Relaxed structures from a DFT study of Ru(cyclo[C(CHCH3)CHCHCHCH])(EtCp) adsorbed on Ru(0001)

They can include metastable forms and reference structures, such as a clean host or a free molecule. Learned potentials proposed many of the starting structures, and made any amorphous part.

A slab (C14H17Ru101), relaxed in rev-vdW-DF2 with the first 50 atoms held:
132
Lattice="13.5531 0 0 -6.7765 11.7373 0 0 0 25" pbc="T T F"
Ru 0 1.565 6
Ru 2.711 1.565 6
Ru 5.421 1.565 6
Ru 8.132 1.565 6
Ru 10.842 1.565 6
Ru -1.355 3.912 6
Ru 1.355 3.912 6
Ru 4.066 3.912 6
Ru 6.777 3.912 6
Ru 9.487 3.912 6
Ru -2.711 6.26 6
Ru 0 6.26 6
Ru 2.711 6.26 6
Ru 5.421 6.26 6
Ru 8.132 6.26 6
Ru -4.066 8.607 6
Ru -1.355 8.607 6
Ru 1.355 8.607 6
Ru 4.066 8.607 6
Ru 6.776 8.607 6
Ru -5.421 10.955 6
Ru -2.711 10.955 6
Ru 0 10.955 6
Ru 2.711 10.955 6
Ru 5.421 10.955 6
Ru 1.355 0.782 8.138
Ru 4.066 0.782 8.138
Ru 6.777 0.782 8.138
Ru 9.487 0.782 8.138
Ru 12.198 0.782 8.138
Ru 0 3.13 8.138
Ru 2.711 3.13 8.138
Ru 5.421 3.13 8.138
Ru 8.132 3.13 8.138
Ru 10.843 3.13 8.138
Ru -1.355 5.477 8.138
Ru 1.355 5.477 8.138
Ru 4.066 5.477 8.138
Ru 6.777 5.477 8.138
Ru 9.487 5.477 8.138
Ru -2.711 7.825 8.138
Ru 0 7.825 8.138
Ru 2.711 7.825 8.138
Ru 5.421 7.825 8.138
Ru 8.132 7.825 8.138
Ru -4.066 10.172 8.138
Ru -1.355 10.172 8.138
Ru 1.355 10.172 8.138
Ru 4.066 10.172 8.138
Ru 6.777 10.172 8.138
Ru 0.008 1.565 10.255
Ru 2.71 1.565 10.272
Ru 5.42 1.568 10.26
Ru 8.138 1.565 10.253
Ru 10.844 1.573 10.275
Ru -1.351 3.915 10.277
Ru 1.357 3.918 10.288
Ru 4.068 3.912 10.279
Ru 6.77 3.911 10.269
Ru 9.492 3.907 10.278
Ru -2.708 6.26 10.274
Ru 0.002 6.266 10.271
Ru 2.708 6.265 10.285
Ru 5.418 6.268 10.275
Ru 8.13 6.266 10.28
Ru -4.071 8.604 10.275
Ru -1.36 8.605 10.275
Ru 1.358 8.609 10.285
Ru 4.066 8.611 10.284
Ru 6.778 8.61 10.272
Ru 0.007 10.947 10.268
Ru 5.42 10.947 10.264
Ru -5.422 10.953 10.264
Ru -2.712 10.956 10.266
Ru 2.714 10.967 10.285
Ru 12.251 0.747 12.329
Ru 1.365 0.77 12.326
Ru 4.026 0.773 12.325
Ru 0.016 3.126 12.348
Ru 2.696 3.121 12.334
Ru -1.352 5.485 12.34
Ru 1.353 5.485 12.342
Ru 4.04 5.502 12.331
Ru 6.791 5.519 12.336
Ru 9.505 5.49 12.333
Ru -2.715 7.82 12.34
Ru -0.001 7.834 12.343
Ru 2.719 7.83 12.348
Ru 5.423 7.835 12.341
Ru 8.133 7.833 12.346
Ru -1.387 10.129 12.323
Ru 1.347 10.133 12.346
Ru -4.066 10.177 12.337
Ru 6.781 10.176 12.335
Ru 6.732 0.722 12.361
Ru 5.393 3.17 12.403
Ru 8.132 3.15 12.353
Ru 10.864 3.215 12.375
Ru 4.071 10.164 12.358
Ru 9.543 0.819 12.487
C 7.767 0.314 14.404
C 8.798 1.383 14.431
C 8.044 2.681 14.447
C 6.463 0.911 14.491
Ru 11.115 1.504 14.485
C 6.614 2.364 14.486
C 5.529 3.295 14.607
H 0.361 2.72 14.693
H 6.649 5.182 14.671
H 1.207 11.03 14.736
H 5.577 0.411 14.888
H 4.596 2.843 14.968
H 8.428 3.521 15.031
H -1.123 4.946 14.997
H 4.926 5.318 15.111
C -0.484 2.293 15.248
C 5.807 4.662 15.186
H 9.961 4.927 15.176
H 0.029 0.099 15.29
H 9.478 1.17 15.339
C 12.928 0.908 15.607
C -1.514 3.061 15.897
C -1.593 4.556 15.921
C 10.564 5.148 16.073
H -2.934 6.242 16.166
H 6.098 4.599 16.253
C 11.806 0.804 16.482
C 11.263 2.127 16.646
H -0.947 4.903 16.751
H 4.659 11.631 16.946
H 10.038 4.759 16.959
H 10.381 2.376 17.235

A slab (C14H17Ru101), relaxed in rev-vdW-DF2 with the first 50 atoms held:
132
Lattice="13.5531 0 0 -6.7765 11.7373 0 0 0 25" pbc="T T F"
Ru 0 1.565 6
Ru 2.711 1.565 6
Ru 5.421 1.565 6
Ru 8.132 1.565 6
Ru 10.842 1.565 6
Ru -1.355 3.912 6
Ru 1.355 3.912 6
Ru 4.066 3.912 6
Ru 6.777 3.912 6
Ru 9.487 3.912 6
Ru -2.711 6.26 6
Ru 0 6.26 6
Ru 2.711 6.26 6
Ru 5.421 6.26 6
Ru 8.132 6.26 6
Ru -4.066 8.607 6
Ru -1.355 8.607 6
Ru 1.355 8.607 6
Ru 4.066 8.607 6
Ru 6.776 8.607 6
Ru -5.421 10.955 6
Ru -2.711 10.955 6
Ru 0 10.955 6
Ru 2.711 10.955 6
Ru 5.421 10.955 6
Ru 1.355 0.782 8.138
Ru 4.066 0.782 8.138
Ru 6.777 0.782 8.138
Ru 9.487 0.782 8.138
Ru 12.198 0.782 8.138
Ru 0 3.13 8.138
Ru 2.711 3.13 8.138
Ru 5.421 3.13 8.138
Ru 8.132 3.13 8.138
Ru 10.843 3.13 8.138
Ru -1.355 5.477 8.138
Ru 1.355 5.477 8.138
Ru 4.066 5.477 8.138
Ru 6.777 5.477 8.138
Ru 9.487 5.477 8.138
Ru -2.711 7.825 8.138
Ru 0 7.825 8.138
Ru 2.711 7.825 8.138
Ru 5.421 7.825 8.138
Ru 8.132 7.825 8.138
Ru -4.066 10.172 8.138
Ru -1.355 10.172 8.138
Ru 1.355 10.172 8.138
Ru 4.066 10.172 8.138
Ru 6.777 10.172 8.138
Ru 0.015 1.575 10.245
Ru 8.13 1.568 10.25
Ru 2.711 1.564 10.277
Ru 5.415 1.57 10.255
Ru 10.844 1.574 10.268
Ru -1.354 3.915 10.282
Ru 1.359 3.921 10.28
Ru 4.07 3.913 10.278
Ru 6.774 3.91 10.271
Ru 9.499 3.904 10.284
Ru -2.712 6.26 10.277
Ru -0.002 6.263 10.273
Ru 2.709 6.268 10.285
Ru 5.418 6.269 10.275
Ru 8.132 6.263 10.282
Ru -4.071 8.605 10.275
Ru -1.362 8.603 10.273
Ru 1.357 8.608 10.286
Ru 4.065 8.616 10.287
Ru 6.776 8.61 10.273
Ru 0.003 10.948 10.268
Ru 5.418 10.947 10.263
Ru -5.423 10.955 10.262
Ru -2.713 10.957 10.266
Ru 2.715 10.961 10.282
Ru 1.356 0.785 12.322
Ru 4.023 0.776 12.328
Ru 12.223 0.768 12.312
Ru 0.023 3.139 12.338
Ru 2.692 3.123 12.335
Ru -1.358 5.478 12.339
Ru 1.351 5.486 12.341
Ru 4.037 5.505 12.329
Ru 6.791 5.518 12.339
Ru 9.506 5.49 12.335
Ru -2.719 7.817 12.342
Ru -0.005 7.825 12.341
Ru 2.718 7.831 12.35
Ru 5.419 7.84 12.341
Ru 8.136 7.833 12.345
Ru -1.388 10.124 12.321
Ru 1.334 10.133 12.343
Ru -4.067 10.179 12.337
Ru 6.788 10.163 12.329
Ru 6.729 0.711 12.369
Ru 8.144 3.138 12.352
Ru 10.879 3.144 12.382
Ru 5.397 3.182 12.408
Ru 4.072 10.195 12.384
Ru 9.531 0.799 12.481
C 7.604 0.284 14.415
C 8.709 1.276 14.418
C 8.046 2.631 14.435
C 6.347 0.965 14.493
C 6.595 2.405 14.482
Ru 11.011 0.904 14.563
C 5.561 3.389 14.608
H 6.761 5.232 14.589
H 0.98 10.987 14.745
H 0.456 0.696 14.818
H 5.415 0.532 14.865
H 0.024 3.411 14.876
H 4.612 2.992 14.989
H 8.492 3.438 15.026
C 5.913 4.756 15.143
H 5.057 5.445 15.092
H -2.298 4.366 15.288
C 13.076 0.731 15.379
H 9.346 1.103 15.364
H 5.726 10.294 15.509
C 5.523 11.329 15.774
C -1.067 1.92 15.934
C -0.493 3.299 15.852
H -1.001 5.405 15.909
C -1.495 4.432 16.04
H 6.254 4.706 16.196
C 11.219 0.065 16.581
H 0.309 3.374 16.611
C 11.336 1.5 16.674
H -1.949 4.415 17.043
H 3.674 11.187 17.044
H 10.662 2.161 17.215

A slab (C14H17Ru101), relaxed in rev-vdW-DF2 with the first 50 atoms held:
132
Lattice="13.5531 0 0 -6.7765 11.7373 0 0 0 25" pbc="T T F"
Ru 0 1.565 6
Ru 2.711 1.565 6
Ru 5.421 1.565 6
Ru 8.132 1.565 6
Ru 10.842 1.565 6
Ru -1.355 3.912 6
Ru 1.355 3.912 6
Ru 4.066 3.912 6
Ru 6.777 3.912 6
Ru 9.487 3.912 6
Ru -2.711 6.26 6
Ru 0 6.26 6
Ru 2.711 6.26 6
Ru 5.421 6.26 6
Ru 8.132 6.26 6
Ru -4.066 8.607 6
Ru -1.355 8.607 6
Ru 1.355 8.607 6
Ru 4.066 8.607 6
Ru 6.776 8.607 6
Ru -5.421 10.955 6
Ru -2.711 10.955 6
Ru 0 10.955 6
Ru 2.711 10.955 6
Ru 5.421 10.955 6
Ru 1.355 0.782 8.138
Ru 4.066 0.782 8.138
Ru 6.777 0.782 8.138
Ru 9.487 0.782 8.138
Ru 12.198 0.782 8.138
Ru 0 3.13 8.138
Ru 2.711 3.13 8.138
Ru 5.421 3.13 8.138
Ru 8.132 3.13 8.138
Ru 10.843 3.13 8.138
Ru -1.355 5.477 8.138
Ru 1.355 5.477 8.138
Ru 4.066 5.477 8.138
Ru 6.777 5.477 8.138
Ru 9.487 5.477 8.138
Ru -2.711 7.825 8.138
Ru 0 7.825 8.138
Ru 2.711 7.825 8.138
Ru 5.421 7.825 8.138
Ru 8.132 7.825 8.138
Ru -4.066 10.172 8.138
Ru -1.355 10.172 8.138
Ru 1.355 10.172 8.138
Ru 4.066 10.172 8.138
Ru 6.777 10.172 8.138
Ru 5.42 1.55 10.24
Ru 0 1.57 10.278
Ru 2.706 1.574 10.281
Ru 8.136 1.565 10.27
Ru 10.84 1.567 10.272
Ru -1.357 3.914 10.275
Ru 1.367 3.914 10.305
Ru 4.061 3.905 10.251
Ru 6.779 3.917 10.268
Ru 9.49 3.917 10.275
Ru 2.711 6.25 10.253
Ru -2.715 6.258 10.278
Ru -0.002 6.256 10.273
Ru 5.426 6.257 10.273
Ru 8.13 6.262 10.279
Ru -4.068 8.608 10.278
Ru -1.365 8.606 10.272
Ru 1.344 8.615 10.262
Ru 4.059 8.609 10.263
Ru 6.781 8.616 10.265
Ru -5.415 10.963 10.287
Ru -2.717 10.95 10.273
Ru -0.002 10.961 10.279
Ru 2.715 10.956 10.273
Ru 5.414 10.957 10.276
Ru 1.369 0.805 12.339
Ru 4.065 0.758 12.325
Ru 6.774 0.79 12.322
Ru 9.472 0.802 12.337
Ru 12.199 0.824 12.329
Ru 0.002 3.13 12.346
Ru 5.44 3.119 12.308
Ru 8.148 3.122 12.334
Ru 10.846 3.133 12.345
Ru -1.357 5.477 12.343
Ru 1.318 5.473 12.348
Ru 9.482 5.48 12.346
Ru -2.726 7.822 12.343
Ru -0.062 7.837 12.322
Ru 5.424 7.812 12.342
Ru 8.15 7.818 12.337
Ru -4.06 10.173 12.343
Ru -1.353 10.18 12.338
Ru 1.303 10.195 12.324
Ru 6.812 10.193 12.338
Ru 2.728 3.14 12.393
Ru 6.788 5.431 12.377
Ru 2.624 7.858 12.372
Ru 4.114 10.206 12.418
Ru 4.105 5.485 12.461
C 4.036 6.416 14.41
C 2.643 6.929 14.419
C 4.928 7.636 14.431
Ru 4.714 4.147 14.546
C 2.66 8.359 14.491
C 4.051 8.815 14.492
H 6.625 10.008 14.55
C 4.431 10.185 14.625
H 6.08 1.493 14.825
H 1.8 6.313 14.752
H 1.841 8.982 14.861
H 5.853 7.61 15.017
H 3.639 10.841 15.008
C 5.812 10.518 15.132
H 6.009 11.599 15.1
H 3.435 1.617 15.34
H 1.388 3.778 15.335
H 4.224 5.764 15.34
C 5.581 2.282 15.383
C 4.178 2.336 15.681
C 6.217 3.404 16.003
H 7.275 3.651 15.95
H 5.959 10.167 16.173
H 1.327 2.317 16.335
C 1.384 3.415 16.375
C 3.928 3.482 16.506
C 5.205 4.133 16.697
H 0.469 3.778 16.863
C 2.625 3.888 17.131
H 2.607 4.985 17.244
H 5.366 5.045 17.271
H 2.605 3.484 18.162

A slab (C14H17Ru101), relaxed in rev-vdW-DF2 with the first 50 atoms held:
132
Lattice="13.5531 0 0 -6.7765 11.7373 0 0 0 25" pbc="T T F"
Ru 0 1.565 6
Ru 2.711 1.565 6
Ru 5.421 1.565 6
Ru 8.132 1.565 6
Ru 10.842 1.565 6
Ru -1.355 3.912 6
Ru 1.355 3.912 6
Ru 4.066 3.912 6
Ru 6.777 3.912 6
Ru 9.487 3.912 6
Ru -2.711 6.26 6
Ru 0 6.26 6
Ru 2.711 6.26 6
Ru 5.421 6.26 6
Ru 8.132 6.26 6
Ru -4.066 8.607 6
Ru -1.355 8.607 6
Ru 1.355 8.607 6
Ru 4.066 8.607 6
Ru 6.776 8.607 6
Ru -5.421 10.955 6
Ru -2.711 10.955 6
Ru 0 10.955 6
Ru 2.711 10.955 6
Ru 5.421 10.955 6
Ru 1.355 0.782 8.138
Ru 4.066 0.782 8.138
Ru 6.777 0.782 8.138
Ru 9.487 0.782 8.138
Ru 12.198 0.782 8.138
Ru 0 3.13 8.138
Ru 2.711 3.13 8.138
Ru 5.421 3.13 8.138
Ru 8.132 3.13 8.138
Ru 10.843 3.13 8.138
Ru -1.355 5.477 8.138
Ru 1.355 5.477 8.138
Ru 4.066 5.477 8.138
Ru 6.777 5.477 8.138
Ru 9.487 5.477 8.138
Ru -2.711 7.825 8.138
Ru 0 7.825 8.138
Ru 2.711 7.825 8.138
Ru 5.421 7.825 8.138
Ru 8.132 7.825 8.138
Ru -4.066 10.172 8.138
Ru -1.355 10.172 8.138
Ru 1.355 10.172 8.138
Ru 4.066 10.172 8.138
Ru 6.777 10.172 8.138
Ru 5.426 1.561 10.25
Ru 0 1.568 10.275
Ru 2.704 1.571 10.276
Ru 8.135 1.564 10.274
Ru 10.84 1.568 10.273
Ru -1.36 3.914 10.273
Ru 1.362 3.916 10.295
Ru 4.064 3.9 10.252
Ru 6.773 3.911 10.276
Ru 9.491 3.915 10.274
Ru 2.712 6.25 10.258
Ru -2.715 6.257 10.277
Ru -0.004 6.259 10.271
Ru 5.421 6.255 10.27
Ru 8.132 6.262 10.278
Ru -4.067 8.608 10.277
Ru -1.364 8.607 10.273
Ru 1.346 8.614 10.265
Ru 4.059 8.61 10.263
Ru 6.781 8.614 10.264
Ru -5.415 10.96 10.284
Ru -2.714 10.951 10.278
Ru -0.001 10.96 10.278
Ru 2.716 10.954 10.274
Ru 5.414 10.955 10.277
Ru 1.366 0.801 12.335
Ru 4.071 0.761 12.328
Ru 6.781 0.794 12.331
Ru 9.475 0.8 12.337
Ru 12.2 0.824 12.328
Ru 0.004 3.127 12.342
Ru 5.468 3.111 12.341
Ru 8.14 3.12 12.34
Ru 10.846 3.133 12.346
Ru -1.357 5.476 12.341
Ru 1.313 5.474 12.342
Ru 9.484 5.479 12.344
Ru -2.724 7.822 12.344
Ru -0.06 7.834 12.324
Ru 5.426 7.801 12.339
Ru 8.154 7.817 12.335
Ru -4.058 10.174 12.342
Ru -1.348 10.177 12.338
Ru 1.306 10.195 12.327
Ru 6.813 10.189 12.34
Ru 2.689 3.129 12.379
Ru 6.798 5.449 12.351
Ru 4.085 5.485 12.447
Ru 2.626 7.853 12.383
Ru 4.122 10.202 12.423
C 4.023 6.39 14.408
C 2.647 6.939 14.442
C 4.944 7.593 14.425
Ru 4.306 3.968 14.501
C 2.692 8.366 14.504
C 4.091 8.791 14.493
H 6.686 9.962 14.507
C 4.491 10.157 14.623
H 4.675 0.996 14.764
H 1.787 6.345 14.766
H 1.889 9.009 14.871
H 5.871 7.55 15.007
H 3.713 10.82 15.022
C 5.883 10.47 15.109
H 6.088 11.55 15.095
C 4.472 1.915 15.317
H 2.227 2.013 15.313
H 4.274 5.7 15.291
H 0.867 4.326 15.418
C 3.173 2.432 15.648
H 6.537 2.616 15.881
C 5.46 2.746 15.943
H 6.051 10.096 16.139
C 3.338 3.571 16.492
C 0.865 4.171 16.509
H 0.51 3.146 16.691
C 4.761 3.764 16.658
H 0.13 4.86 16.948
C 2.251 4.398 17.113
H 2.524 5.465 17.052
H 5.224 4.561 17.24
H 2.226 4.165 18.194
